Relaxed point defects in NaCSO3F3 (R-3)

Each is one defect in a periodic cell, named by the atoms that it adds and removes. Nearby atoms may have rearranged, and its site needn't be the most stable one. Unless it was free, the lattice is the bulk crystal's, which may come from another functional.

One F vacancy (C8F23Na8O24S8, charge +1), loosely relaxed in r2SCAN+rVV10:
71
Lattice="-10.3916 0 0 -5.1958 -8.9994 0 -5.1958 -2.9998 10.3917" pbc="T T T"
F -4.435 -4.991 1.142
F -7.239 -2.633 1.107
F -9.034 -1.382 1.119
F -3.856 -1.363 1.122
F -1.868 -0.452 1.138
F -4.652 -7.167 1.165
F -6.427 -5.89 1.158
F -2.076 -2.63 1.15
F -7.053 -0.458 1.155
F -9.858 -7.146 1.297
F -11.643 -5.879 1.281
F -9.655 -4.968 1.287
C -5.17 -6.02 1.612
C -7.786 -1.496 1.583
C -2.599 -1.474 1.593
C -10.387 -5.996 1.732
S -5.165 -6 3.449
S -7.8 -1.528 3.425
S -2.617 -1.472 3.434
S -10.4 -5.979 3.576
O -13.674 -9.298 3.799
O -8.496 -9.236 3.781
O -5.885 -7.205 3.819
O -14.15 -6.016 3.811
O -5.852 -4.772 3.805
O -8.531 -2.733 3.779
O -3.346 -2.674 3.797
O -6.397 -1.559 3.799
O -11.604 -1.489 3.801
O -11.114 -7.186 3.956
O -9 -6.007 3.969
O -11.086 -4.757 3.962
Na -10.403 -9.065 5.092
Na -15.587 -8.997 5.138
Na -13.05 -4.452 5.134
Na -7.739 -4.463 5.133
Na -13.048 -7.534 5.185
Na -7.737 -7.527 5.157
Na -5.197 -2.997 5.21
Na -10.397 -2.92 5.176
O -9.198 -10.462 6.538
O -14.386 -10.448 6.529
O -17.462 -9.285 6.536
O -14.927 -7.231 6.541
O -14.895 -4.798 6.54
O -12.304 -2.73 6.541
O -7.105 -2.71 6.542
O -12.252 -9.271 6.553
O -6.632 -5.981 6.554
O -9.714 -7.231 6.665
O -11.818 -5.978 6.709
O -9.687 -4.779 6.759
S -18.182 -10.494 6.894
S -12.984 -10.479 6.906
S -15.612 -6.005 6.911
S -10.414 -5.988 6.967
C -18.188 -10.481 8.738
C -12.998 -10.481 8.747
C -10.254 -6.398 8.735
C -15.598 -5.996 8.752
F -18.921 -11.505 9.19
F -13.733 -11.512 9.189
F -16.935 -10.594 9.197
F -11.743 -10.603 9.204
F -18.718 -9.324 9.184
F -13.523 -9.332 9.199
F -16.332 -7.021 9.212
F -14.336 -6.125 9.193
F -16.113 -4.845 9.203
F -11.11 -7.126 9.319
F -9.187 -6.177 9.381

One interstitial O atom (C8F24Na8O25S8, charge -2), loosely relaxed in r2SCAN+rVV10:
73
Lattice="-10.3916 0 0 -5.1958 -8.9994 0 -5.1958 -2.9998 10.3917" pbc="T T T"
C -12.972 -7.502 0.143
F -2.126 -2.68 0.945
F -3.845 -1.328 0.939
F -1.814 -0.517 0.94
F -5.232 -7.13 1.133
F -9.775 -6.883 1.083
F -11.344 -5.342 1.146
F -4.761 -4.981 1.093
F -8.876 -1.646 1.083
F -6.773 -1.007 1.129
O -12.949 -7.502 1.367
F -6.813 -5.673 1.365
F -9.267 -4.779 1.372
F -7.271 -3.096 1.385
C -2.596 -1.508 1.407
C -5.518 -5.939 1.638
C -10.18 -5.74 1.64
C -7.675 -1.832 1.639
S -2.599 -1.502 3.244
S -10.29 -5.929 3.466
S -5.298 -5.935 3.462
S -7.8 -1.62 3.462
O -8.438 -9.241 3.564
O -3.369 -2.686 3.575
O -11.582 -1.574 3.579
O -13.697 -9.376 3.71
O -11.01 -7.16 3.719
O -14.264 -5.948 3.717
O -5.971 -7.153 3.878
O -8.903 -5.983 3.899
O -11 -4.735 3.886
O -5.954 -4.714 3.9
O -8.53 -2.795 3.906
O -6.409 -1.598 3.879
Na -12.99 -7.501 4.867
Na -15.612 -9.051 5.017
Na -10.34 -8.992 5.003
Na -13.019 -4.453 5.02
Na -7.807 -7.645 5.293
Na -7.794 -4.5 5.323
Na -10.509 -2.918 5.321
Na -5.074 -2.939 5.303
O -9.186 -10.304 6.289
O -17.331 -9.394 6.303
O -12.466 -2.795 6.311
O -12.263 -9.226 6.415
O -14.842 -7.269 6.416
O -11.86 -6.017 6.419
O -14.359 -10.445 6.48
O -9.751 -7.22 6.476
O -14.859 -4.842 6.476
O -6.567 -6.057 6.589
O -9.751 -4.794 6.597
O -7.062 -2.665 6.601
S -18.196 -10.496 6.945
S -12.961 -10.417 6.856
S -15.529 -6.069 6.85
S -10.477 -6.027 6.855
C -13.001 -10.29 8.687
C -15.414 -6.094 8.682
C -10.561 -6.115 8.685
F -13.551 -9.122 9.058
F -11.294 -7.175 9.065
F -14.13 -6.199 9.064
F -13.735 -11.298 9.186
F -11.76 -10.368 9.18
F -16.103 -7.132 9.167
F -9.319 -6.241 9.18
F -15.926 -4.955 9.175
F -11.117 -5 9.174
F -19.064 -11.426 9.907
F -16.945 -10.802 9.856
F -18.545 -9.277 9.894

One interstitial O atom (C8F24Na8O25S8, charge -1, atomic moments summing to 0.8 μB), loosely relaxed in r2SCAN+rVV10:
73
Lattice="-10.3916 0 0 -5.1958 -8.9994 0 -5.1958 -2.9998 10.3917" pbc="T T T"
O -12.963 -7.498 0.889
F -9.853 -6.88 1.056
F -4.719 -5.068 1.066
F -2.114 -2.671 1.106
F -8.833 -1.562 1.062
F -3.841 -1.33 1.098
F -1.817 -0.504 1.104
F -5.217 -7.207 1.154
F -11.415 -5.337 1.161
F -6.725 -0.945 1.154
F -6.786 -5.721 1.349
F -9.329 -4.778 1.352
F -7.248 -3.038 1.365
C -5.496 -6 1.627
C -10.239 -5.735 1.626
C -7.643 -1.775 1.631
C -2.592 -1.501 1.555
S -2.596 -1.499 3.399
S -5.277 -5.975 3.456
S -10.329 -5.936 3.457
S -7.773 -1.583 3.459
O -13.679 -9.341 3.709
O -11.047 -7.171 3.712
O -14.24 -5.982 3.711
O -8.448 -9.252 3.754
O -3.348 -2.689 3.757
O -11.582 -1.554 3.759
O -5.951 -7.187 3.892
O -8.94 -5.987 3.885
O -11.038 -4.743 3.893
O -5.933 -4.749 3.884
O -8.508 -2.761 3.893
O -6.386 -1.565 3.894
Na -12.988 -7.502 4.96
Na -15.577 -9.021 5.094
Na -10.38 -8.981 5.086
Na -13.01 -4.5 5.089
Na -7.791 -7.518 5.265
Na -7.795 -4.502 5.284
Na -10.409 -2.988 5.277
Na -5.182 -2.993 5.27
O -9.214 -10.426 6.442
O -17.416 -9.314 6.443
O -12.354 -2.768 6.447
O -14.393 -10.451 6.51
O -12.291 -9.245 6.454
O -14.847 -7.237 6.455
O -9.73 -7.247 6.507
O -11.83 -6.028 6.451
O -14.843 -4.81 6.503
O -6.563 -6.01 6.602
O -9.716 -4.817 6.606
O -7.105 -2.687 6.613
S -18.19 -10.501 6.858
S -12.992 -10.438 6.891
S -15.529 -6.031 6.885
S -10.445 -6.042 6.887
C -13.024 -10.315 8.724
C -15.416 -6.06 8.718
C -10.536 -6.122 8.719
F -13.584 -9.153 9.094
F -11.265 -7.185 9.09
F -14.132 -6.156 9.094
F -13.732 -11.334 9.231
F -11.771 -10.37 9.192
F -16.094 -7.116 9.182
F -9.301 -6.227 9.228
F -11.113 -5.007 9.183
F -15.946 -4.936 9.221
F -19.037 -11.456 9.409
F -16.939 -10.756 9.37
F -18.599 -9.289 9.399
C -18.179 -10.5 10.071

One interstitial Na atom (C8F24Na9O24S8, charge +1), loosely relaxed in r2SCAN+rVV10:
73
Lattice="-10.3916 0 0 -5.1958 -8.9994 0 -5.1958 -2.9998 10.3917" pbc="T T T"
F -9.817 -6.939 1.128
F -3.716 -1.451 1.123
F -7.182 -0.529 1.113
F -4.561 -7.102 1.235
F -6.389 -5.899 1.194
F -11.604 -5.674 1.207
F -4.436 -4.915 1.245
F -12.373 -2.787 1.235
F -7.455 -2.701 1.189
F -9.198 -1.382 1.237
F -1.696 -0.619 1.199
F -9.624 -4.756 1.262
C -2.458 -1.617 1.643
C -7.942 -1.544 1.634
C -5.139 -5.973 1.675
C -10.355 -5.791 1.654
Na -10.376 -8.964 2.163
S -5.174 -5.978 3.512
S -10.347 -5.95 3.487
S -7.821 -1.464 3.471
S -2.586 -1.544 3.48
O -8.558 -9.317 3.71
O -11.011 -7.24 3.71
O -6.372 -1.397 3.703
O -13.701 -9.24 3.835
O -5.884 -7.198 3.859
O -14.165 -5.979 3.902
O -8.947 -5.967 3.853
O -5.886 -4.763 3.872
O -8.442 -2.682 3.937
O -3.3 -2.746 3.853
O -11.608 -1.482 3.935
O -11.095 -4.807 3.961
Na -12.984 -7.465 5.237
Na -7.756 -7.5 5.217
Na -5.206 -3.013 5.24
Na -15.572 -8.967 5.258
Na -13.005 -4.494 5.325
Na -7.762 -4.502 5.285
Na -10.377 -2.989 5.335
Na -10.374 -8.996 5.384
O -14.395 -10.466 6.631
O -9.185 -10.525 6.554
O -17.492 -9.292 6.555
O -12.291 -9.259 6.55
O -14.869 -7.214 6.597
O -9.647 -7.205 6.567
O -11.758 -6.008 6.584
O -6.599 -6.017 6.591
O -14.899 -4.776 6.624
O -9.652 -4.778 6.629
O -7.089 -2.69 6.582
O -12.27 -2.728 6.657
S -18.18 -10.503 6.964
S -12.981 -10.472 6.958
S -15.588 -6.008 6.968
S -10.357 -6 6.967
C -18.249 -10.422 8.799
C -12.917 -10.439 8.799
C -10.359 -6.051 8.807
C -15.604 -6.025 8.804
F -11.653 -10.6 9.206
F -13.384 -9.264 9.243
F -8.424 -9.268 9.175
F -16.296 -7.092 9.232
F -11.115 -7.073 9.228
F -18.97 -11.449 9.268
F -13.672 -11.433 9.303
F -17.004 -10.489 9.304
F -9.108 -6.205 9.259
F -14.347 -6.095 9.268
F -16.183 -4.907 9.267
F -10.865 -4.9 9.285

F in place of one C atom (C7F25Na8O24S8, charge -1), loosely relaxed in r2SCAN+rVV10:
72
Lattice="-10.3916 0 0 -5.1958 -8.9994 0 -5.1958 -2.9998 10.3917" pbc="T T T"
F -7.433 -0.924 0.907
F -4.629 -4.94 1.102
F -3.552 -1.911 1.103
F -1.786 -0.612 1.073
F -5.011 -7.1 1.179
F -11.37 -7.711 1.313
F -6.667 -5.697 1.325
F -9.931 -8.62 1.367
F -12.781 -6.715 1.351
F -7.502 -3.053 1.369
F -11.968 -2.768 1.387
F -9.342 -1.867 1.384
C -5.374 -5.907 1.645
C -2.349 -1.693 1.629
C -8.022 -1.844 1.652
F -10.167 -5.551 1.98
S -5.225 -5.865 3.484
S -10.252 -5.712 3.512
S -7.817 -1.526 3.457
S -2.465 -1.478 3.458
O -13.67 -9.257 3.714
O -8.311 -9.208 3.71
O -6.388 -1.517 3.711
O -10.958 -6.931 3.8
O -14.204 -5.823 3.794
O -5.877 -7.099 3.897
O -8.863 -5.753 3.921
O -5.935 -4.662 3.886
O -3.241 -2.631 3.885
O -11.468 -1.504 3.889
O -10.964 -4.532 3.95
O -8.497 -2.663 4.052
Na -10.329 -8.891 4.78
Na -12.922 -7.382 4.881
Na -15.516 -8.906 5.139
Na -7.778 -7.398 5.148
Na -12.931 -4.402 5.181
Na -5.157 -2.876 5.198
Na -7.734 -4.4 5.389
Na -10.354 -2.887 5.433
O -17.43 -9.173 6.443
O -12.197 -9.132 6.373
O -9.195 -10.301 6.486
O -9.695 -7.189 6.467
O -14.77 -7.127 6.49
O -11.79 -5.944 6.512
O -14.836 -4.691 6.528
O -14.314 -10.31 6.591
O -6.517 -5.965 6.627
O -12.33 -2.599 6.621
O -7.022 -2.555 6.618
O -9.665 -4.758 6.671
S -18.19 -10.331 6.89
S -12.892 -10.295 6.893
S -10.394 -5.996 6.904
S -15.483 -5.935 6.908
C -18.173 -10.172 8.728
C -12.837 -10.151 8.726
C -10.44 -6.146 8.736
C -15.372 -5.939 8.744
F -16.899 -10.143 9.114
F -11.557 -10.131 9.133
F -13.446 -9.024 9.118
F -8.396 -9.032 9.068
F -11.174 -7.212 9.089
F -14.082 -5.954 9.118
F -15.99 -7.012 9.249
F -9.189 -6.298 9.191
F -15.954 -4.824 9.215
F -18.808 -11.213 9.276
F -13.459 -11.203 9.262
F -10.977 -5.045 9.273

F in place of one S atom (C8F25Na8O24S7, charge -1, atomic moments summing to 1.7 μB), loosely relaxed in r2SCAN+rVV10:
72
Lattice="-10.3916 0 0 -5.1958 -8.9994 0 -5.1958 -2.9998 10.3917" pbc="T T T"
F -10.023 -7.592 0.634
F -6.917 -0.502 0.999
F -6.296 -5.861 1.129
F -3.683 -1.473 1.126
F -4.524 -7.141 1.186
F -4.3 -4.964 1.158
F -1.738 -0.479 1.243
F -9.669 -5.534 1.251
F -12.25 -2.664 1.286
F -8.999 -1.081 1.256
F -7.415 -2.567 1.467
C -10.286 -6.677 1.57
F -11.595 -6.466 1.647
C -5.047 -5.985 1.611
C -2.46 -1.526 1.671
C -7.748 -1.282 1.715
F -9.811 -7.132 2.731
S -5.109 -5.936 3.442
S -12.853 -9.961 3.547
O -11.97 -8.651 3.523
S -2.565 -1.482 3.505
O -5.76 -4.672 3.72
O -8.457 -9.247 3.818
O -14.027 -8.98 3.834
O -5.907 -7.093 3.803
O -3.306 -2.684 3.846
O -14.118 -5.966 3.868
O -8.621 -2.139 3.913
O -11.576 -1.507 3.929
O -6.417 -1.771 3.978
O -10.797 -4.882 4.089
O -9.467 -4.982 4.202
Na -7.604 -3.942 4.731
Na -7.953 -7.157 4.936
Na -10.412 -9.018 5.103
Na -12.828 -4.439 5.136
Na -15.688 -8.967 5.292
Na -13.032 -7.455 5.252
Na -10.228 -2.96 5.285
Na -5.12 -2.982 5.29
O -9.783 -7.097 6.294
O -6.62 -5.799 6.392
O -17.595 -9.116 6.549
O -12.32 -2.559 6.548
O -9.268 -10.407 6.556
O -12.277 -9.251 6.578
O -14.99 -7.161 6.577
O -11.908 -5.98 6.591
O -14.824 -4.741 6.564
O -7.124 -2.698 6.626
O -14.403 -10.424 6.779
S -18.252 -10.359 6.904
S -10.493 -5.992 6.927
S -15.645 -5.9 6.869
O -9.841 -4.711 6.88
S -12.97 -10.455 6.996
C -18.264 -10.372 8.736
C -10.454 -6.408 8.713
C -15.776 -5.89 8.706
C -12.794 -10.472 8.823
F -11.036 -7.597 8.946
F -16.53 -6.926 9.11
F -9.179 -6.459 9.139
F -5.952 -4.746 9.121
F -18.932 -11.443 9.187
F -11.493 -10.526 9.164
F -17.005 -10.408 9.189
F -8.47 -9.258 9.191
F -13.412 -11.555 9.317
F -14.556 -5.998 9.252
F -13.336 -9.365 9.357
F -11.107 -5.465 9.408

O in place of one Na atom (C8F24Na7O25S8, charge +1), loosely relaxed in r2SCAN+rVV10:
72
Lattice="-10.3916 0 0 -5.1958 -8.9994 0 -5.1958 -2.9998 10.3917" pbc="T T T"
F -4.351 -5.118 0.906
F -7.023 -0.673 1.03
F -4.612 -7.29 1.113
F -6.361 -5.972 1.067
F -2.348 -2.721 1.147
F -2.105 -0.546 1.127
F -9.855 -7.151 1.212
F -11.61 -5.842 1.231
F -9.6 -4.979 1.202
F -7.356 -2.834 1.181
F -9.06 -1.457 1.17
F -4.107 -1.422 1.247
C -5.091 -6.094 1.397
C -7.791 -1.626 1.56
C -2.829 -1.562 1.623
C -10.348 -5.991 1.666
S -5.003 -5.898 3.293
S -7.727 -1.511 3.4
S -10.327 -5.984 3.51
S -2.695 -1.562 3.456
O -13.419 -9.146 3.665
O -5.922 -4.888 3.715
O -11.669 -1.632 3.704
O -16.054 -7.691 3.841
O -14.045 -5.969 3.755
O -6.326 -1.607 3.763
O -8.502 -9.304 3.861
O -11.108 -7.153 3.885
O -8.914 -6.084 3.862
O -10.942 -4.723 3.882
O -3.445 -2.742 3.878
O -8.557 -2.586 3.884
O -15.192 -8.248 4.577
Na -10.357 -8.944 5.153
Na -7.958 -4.467 5.231
Na -12.839 -4.421 5.225
Na -10.42 -2.635 5.319
Na -12.952 -7.604 5.423
Na -7.812 -7.65 5.398
Na -5.173 -2.887 5.433
O -6.539 -5.978 6.306
O -14.847 -4.752 6.532
O -9.176 -10.369 6.63
O -14.299 -10.339 6.596
O -12.077 -9.372 6.593
O -14.851 -7.18 6.622
O -9.719 -7.141 6.582
O -11.848 -5.967 6.608
O -9.773 -4.7 6.604
O -7.137 -2.786 6.59
O -12.337 -2.702 6.603
O -17.395 -9.273 6.736
S -15.592 -5.95 6.874
S -18.165 -10.46 7.016
S -12.917 -10.501 6.964
S -10.439 -5.938 6.96
C -15.782 -5.918 8.715
C -18.214 -10.579 8.847
C -12.931 -10.516 8.802
C -10.435 -5.958 8.794
F -16.554 -6.938 9.094
F -5.952 -4.76 9.08
F -18.985 -11.613 9.223
F -13.77 -11.467 9.229
F -11.138 -7.016 9.234
F -9.173 -6.057 9.241
F -11.698 -10.767 9.274
F -16.981 -10.745 9.335
F -18.736 -9.442 9.342
F -13.34 -9.322 9.254
F -14.57 -6.032 9.268
F -10.986 -4.832 9.261

O in place of one Na atom (C8F24Na7O25S8, charge -1), loosely relaxed in r2SCAN+rVV10:
72
Lattice="-10.3916 0 0 -5.1958 -8.9994 0 -5.1958 -2.9998 10.3917" pbc="T T T"
F -6.3 -5.654 0.924
F -4.217 -4.958 0.939
F -9.767 -6.913 1.094
F -11.54 -5.636 1.06
F -4.668 -7.085 1.159
F -9.551 -4.74 1.218
F -7.237 -2.743 1.152
F -8.965 -1.402 1.164
F -6.939 -0.579 1.193
F -2.018 -2.672 1.312
F -3.928 -1.605 1.341
F -2.051 -0.488 1.306
C -5.083 -5.852 1.442
C -10.312 -5.787 1.585
C -7.717 -1.583 1.63
C -2.656 -1.583 1.782
S -5.153 -5.579 3.265
S -10.436 -5.924 3.41
O -5.609 -4.238 3.478
S -7.757 -1.566 3.466
O -11.232 -7.107 3.614
S -2.631 -1.594 3.623
O -6.118 -7.875 3.742
O -6.356 -6.422 3.712
O -13.666 -9.361 3.79
O -14.285 -6.014 3.764
O -9.057 -6.042 3.842
O -11.08 -4.687 3.822
O -8.439 -2.804 3.818
O -6.358 -1.55 3.856
O -8.659 -9.47 4.01
O -3.211 -2.882 3.966
O -11.62 -1.484 3.959
Na -10.763 -8.738 5.084
Na -7.713 -4.608 5.085
Na -10.374 -2.986 5.232
Na -15.26 -8.882 5.308
Na -7.786 -7.725 5.292
Na -12.974 -4.771 5.251
Na -5.102 -2.805 5.343
O -9.645 -7.248 6.539
O -14.976 -4.752 6.464
O -9.575 -4.815 6.518
O -14.322 -10.588 6.597
O -11.711 -5.982 6.645
O -6.637 -6.04 6.556
O -7.087 -2.913 6.607
O -12.152 -9.482 6.683
O -17.282 -9.408 6.692
O -14.871 -7.168 6.714
O -12.244 -2.845 6.659
O -9.072 -10.492 6.754
S -15.628 -5.967 6.933
S -10.299 -6.008 6.921
S -12.923 -10.66 6.978
S -18.049 -10.584 7.05
C -10.197 -5.992 8.749
C -12.987 -10.678 8.815
C -15.663 -5.796 8.762
C -17.994 -10.612 8.885
F -5.829 -4.635 9.141
F -13.465 -9.498 9.245
F -10.894 -7.035 9.232
F -8.922 -6.086 9.164
F -14.405 -5.849 9.232
F -10.728 -4.858 9.233
F -13.78 -11.664 9.264
F -16.736 -10.781 9.324
F -11.75 -10.85 9.312
F -16.369 -6.81 9.292
F -18.758 -11.611 9.358
F -18.466 -9.445 9.36

O in place of one C atom (C7F24Na8O25S8, charge -2), loosely relaxed in r2SCAN+rVV10:
72
Lattice="-10.3916 0 0 -5.1958 -8.9994 0 -5.1958 -2.9998 10.3917" pbc="T T T"
O -10.082 -6.134 0.505
F -11.509 -5.733 0.533
F -10.04 -7.898 0.552
F -9.164 -4.659 0.621
F -12.509 -9.305 1.2
F -6.467 -6.111 1.172
F -4.484 -5.189 1.175
F -12.212 -2.593 1.234
F -7.368 -2.489 1.186
F -3.668 -1.428 1.177
F -15.072 -7.363 1.307
F -9.233 -1.343 1.285
F -1.73 -0.412 1.274
C -5.232 -6.19 1.67
C -2.43 -1.484 1.678
C -7.946 -1.383 1.673
S -5.264 -6.065 3.501
S -10.442 -5.976 3.469
S -2.514 -1.511 3.511
S -7.856 -1.404 3.506
O -5.96 -4.818 3.767
O -3.248 -2.732 3.802
O -6.429 -1.43 3.785
O -8.428 -9.304 3.861
O -13.722 -9.19 3.939
O -5.977 -7.252 3.937
O -14.26 -6.053 3.882
O -8.542 -2.62 3.885
O -11.524 -1.526 3.95
O -11.334 -7.053 4.114
O -9.054 -6.226 4.085
O -10.911 -4.663 4.123
Na -10.39 -8.821 4.996
Na -7.976 -4.554 5.012
Na -5.219 -2.986 5.04
Na -12.881 -4.596 5.068
Na -15.605 -8.988 5.307
Na -12.993 -7.454 5.418
Na -7.867 -7.502 5.358
Na -10.377 -3.02 5.41
O -9.289 -10.452 6.441
O -14.87 -4.729 6.412
O -7.097 -2.781 6.424
O -12.214 -9.343 6.55
O -6.624 -5.892 6.542
O -17.533 -9.315 6.626
O -14.945 -7.149 6.646
O -12.414 -2.738 6.552
O -14.345 -10.487 6.656
O -9.773 -7.263 6.805
O -11.816 -5.912 6.83
O -9.629 -4.818 6.808
S -12.913 -10.561 6.91
S -18.307 -10.516 6.904
S -15.61 -5.879 6.9
S -10.401 -5.999 7.142
C -12.767 -10.67 8.733
C -18.414 -10.576 8.73
C -15.579 -5.696 8.721
C -10.386 -5.996 8.977
F -19.201 -11.607 9.096
F -11.456 -10.729 9.057
F -14.312 -5.667 9.141
F -5.779 -4.529 9.051
F -17.199 -10.751 9.232
F -8.562 -9.436 9.19
F -8.166 -2.787 9.16
F -13.299 -9.59 9.288
F -16.256 -6.695 9.279
F -9.132 -6.202 9.424
F -10.825 -4.817 9.445
F -11.177 -6.976 9.452

O in place of one C atom (C7F24Na8O25S8, charge -1, atomic moments summing to 0.8 μB), loosely relaxed in r2SCAN+rVV10:
72
Lattice="-10.3916 0 0 -5.1958 -8.9994 0 -5.1958 -2.9998 10.3917" pbc="T T T"
F -11.642 -5.745 0.779
O -10.203 -5.956 0.947
F -10.033 -7.692 1.005
F -4.663 -7.254 1.233
F -6.458 -6.004 1.18
F -4.48 -5.074 1.155
F -9.575 -4.321 1.221
F -1.902 -2.589 1.216
F -7.276 -2.53 1.164
F -3.759 -1.438 1.162
F -1.827 -0.404 1.23
F -7.251 -0.348 1.206
F -9.16 -1.409 1.254
C -5.206 -6.094 1.638
C -2.513 -1.479 1.648
C -7.881 -1.442 1.652
S -10.394 -6.008 3.525
S -5.206 -6.032 3.477
S -7.816 -1.469 3.49
S -2.566 -1.497 3.486
O -14.193 -6.035 3.841
O -5.893 -4.794 3.801
O -3.286 -2.717 3.815
O -6.398 -1.479 3.811
O -13.697 -9.25 3.891
O -8.466 -9.285 3.862
O -5.921 -7.229 3.883
O -8.505 -2.683 3.88
O -11.562 -1.507 3.888
O -11.132 -7.204 3.984
O -8.988 -6.042 3.975
O -11.073 -4.771 3.966
Na -7.81 -4.504 5.146
Na -5.203 -2.99 5.123
Na -15.59 -9.005 5.245
Na -10.395 -8.987 5.155
Na -12.981 -4.517 5.152
Na -10.377 -3.019 5.227
Na -12.988 -7.485 5.258
Na -7.816 -7.509 5.256
O -9.221 -10.501 6.51
O -14.88 -4.757 6.488
O -12.319 -2.735 6.538
O -7.082 -2.737 6.525
O -14.387 -10.514 6.581
O -17.494 -9.299 6.592
O -12.272 -9.304 6.575
O -14.893 -7.196 6.568
O -9.726 -7.244 6.644
O -11.807 -5.966 6.643
O -6.599 -5.964 6.557
O -9.661 -4.807 6.631
S -18.216 -10.519 6.912
S -12.975 -10.525 6.927
S -15.58 -5.96 6.907
S -10.398 -6.005 6.995
C -18.263 -10.571 8.748
C -15.545 -5.9 8.743
C -12.956 -10.574 8.767
C -10.391 -5.995 8.835
F -19.022 -11.609 9.143
F -14.272 -5.93 9.148
F -17.027 -10.715 9.217
F -11.681 -10.631 9.195
F -13.538 -9.475 9.244
F -18.805 -9.432 9.206
F -16.22 -6.943 9.222
F -16.117 -4.756 9.161
F -8.411 -2.667 9.178
F -11.18 -6.98 9.291
F -9.142 -6.189 9.287
F -10.847 -4.818 9.284

O in place of one S atom (C8F24Na8O25S7, charge +2), loosely relaxed in r2SCAN+rVV10:
72
Lattice="-10.3916 0 0 -5.1958 -8.9994 0 -5.1958 -2.9998 10.3917" pbc="T T T"
F -9.794 -6.854 0.824
C -10.235 -5.685 0.846
F -11.472 -5.502 0.887
F -9.453 -4.716 0.918
F -4.747 -7.151 1.197
F -6.497 -5.836 1.201
F -4.483 -4.983 1.203
F -7.266 -2.678 1.209
F -2.099 -2.744 1.225
F -3.873 -1.462 1.226
F -9.012 -1.362 1.178
F -1.88 -0.566 1.197
F -6.999 -0.505 1.217
C -5.237 -5.994 1.653
C -2.614 -1.579 1.666
C -7.769 -1.514 1.651
S -5.249 -5.994 3.497
S -2.593 -1.572 3.505
S -7.794 -1.498 3.498
O -9.171 -6.098 3.571
O -11.154 -7.209 3.735
O -10.487 -6.083 3.683
O -13.655 -9.25 3.834
O -6 -7.191 3.849
O -11.116 -4.93 3.768
O -8.447 -9.332 3.891
O -14.235 -6.042 3.873
O -5.931 -4.761 3.852
O -3.326 -2.765 3.894
O -8.54 -2.694 3.859
O -11.576 -1.627 3.865
O -6.391 -1.536 3.872
Na -15.605 -9.016 5.101
Na -5.22 -3.008 5.245
Na -10.339 -9.158 5.257
Na -13.144 -7.55 5.34
Na -13.124 -4.499 5.297
Na -7.738 -4.411 5.254
Na -7.705 -7.633 5.367
Na -10.354 -2.878 5.408
O -9.718 -7.247 6.356
O -11.816 -6.016 6.412
O -9.694 -4.834 6.373
O -9.155 -10.565 6.635
O -14.357 -10.359 6.624
O -17.4 -9.409 6.625
O -12.203 -9.243 6.591
O -15.026 -7.237 6.593
O -6.715 -5.97 6.635
O -14.975 -4.797 6.56
O -7.108 -2.678 6.625
O -12.278 -2.842 6.697
S -10.408 -6.036 6.772
S -15.69 -5.996 6.949
S -18.146 -10.593 7.013
S -12.95 -10.427 6.972
C -10.362 -6.043 8.636
C -12.928 -10.387 8.808
C -15.607 -5.947 8.774
C -18.186 -10.518 8.852
F -9.099 -6.172 9.047
F -11.096 -7.069 9.068
F -10.879 -4.895 9.075
F -13.422 -9.187 9.22
F -14.33 -6.021 9.179
F -18.902 -11.529 9.339
F -13.708 -11.357 9.306
F -16.922 -10.592 9.337
F -11.685 -10.526 9.261
F -18.713 -9.349 9.25
F -16.261 -7.035 9.275
F -16.17 -4.846 9.259

O in place of one S atom (C8F24Na8O25S7, charge -2), loosely relaxed in r2SCAN+rVV10:
72
Lattice="-10.3916 0 0 -5.1958 -8.9994 0 -5.1958 -2.9998 10.3917" pbc="T T T"
F -1.83 -0.563 1.146
F -4.716 -7.131 1.166
F -6.474 -5.837 1.155
F -4.482 -4.953 1.171
F -2.047 -2.737 1.153
F -7.254 -2.624 1.202
F -3.822 -1.462 1.152
F -9.027 -1.339 1.18
F -7.033 -0.454 1.19
F -11.688 -5.834 1.522
F -9.789 -4.822 1.496
F -9.851 -6.993 1.591
C -5.235 -5.975 1.628
C -2.564 -1.59 1.61
C -7.77 -1.465 1.654
C -10.435 -5.882 2.031
S -2.57 -1.56 3.447
S -5.179 -5.974 3.469
O -10.457 -5.795 3.454
S -7.827 -1.498 3.495
O -11.54 -7.544 3.634
O -8.406 -5.867 3.565
O -11.136 -4.525 3.685
O -8.457 -9.334 3.77
O -14.158 -6.019 3.767
O -3.3 -2.754 3.826
O -8.54 -2.717 3.793
O -11.562 -1.553 3.822
O -13.744 -9.305 3.882
O -5.859 -7.194 3.855
O -5.801 -4.729 3.868
O -6.432 -1.559 3.89
Na -10.409 -8.854 4.902
Na -7.906 -7.425 4.948
Na -12.897 -4.619 4.998
Na -7.802 -4.491 5.062
Na -10.353 -3.073 5.134
Na -15.619 -8.989 5.168
Na -13.003 -7.493 5.166
Na -5.182 -2.985 5.25
O -9.217 -10.437 6.542
O -17.493 -9.241 6.517
O -9.704 -7.237 6.504
O -11.791 -5.967 6.543
O -9.653 -4.796 6.535
O -12.319 -2.683 6.53
O -14.433 -10.52 6.574
O -12.314 -9.328 6.629
O -14.876 -7.248 6.581
O -6.558 -5.968 6.588
O -14.806 -4.813 6.568
O -7.135 -2.765 6.606
S -18.199 -10.454 6.885
S -15.547 -6.009 6.931
S -10.378 -6.007 6.856
S -13.03 -10.541 6.954
C -18.187 -10.437 8.728
C -10.371 -6.02 8.694
C -13.067 -10.546 8.796
C -15.528 -6.008 8.771
F -13.798 -11.586 9.231
F -18.907 -11.473 9.194
F -16.928 -10.546 9.175
F -18.721 -9.294 9.187
F -16.257 -7.035 9.232
F -11.1 -7.048 9.163
F -14.271 -6.125 9.228
F -9.113 -6.136 9.161
F -16.051 -4.856 9.231
F -10.898 -4.87 9.161
F -11.816 -10.669 9.276
F -13.608 -9.41 9.259
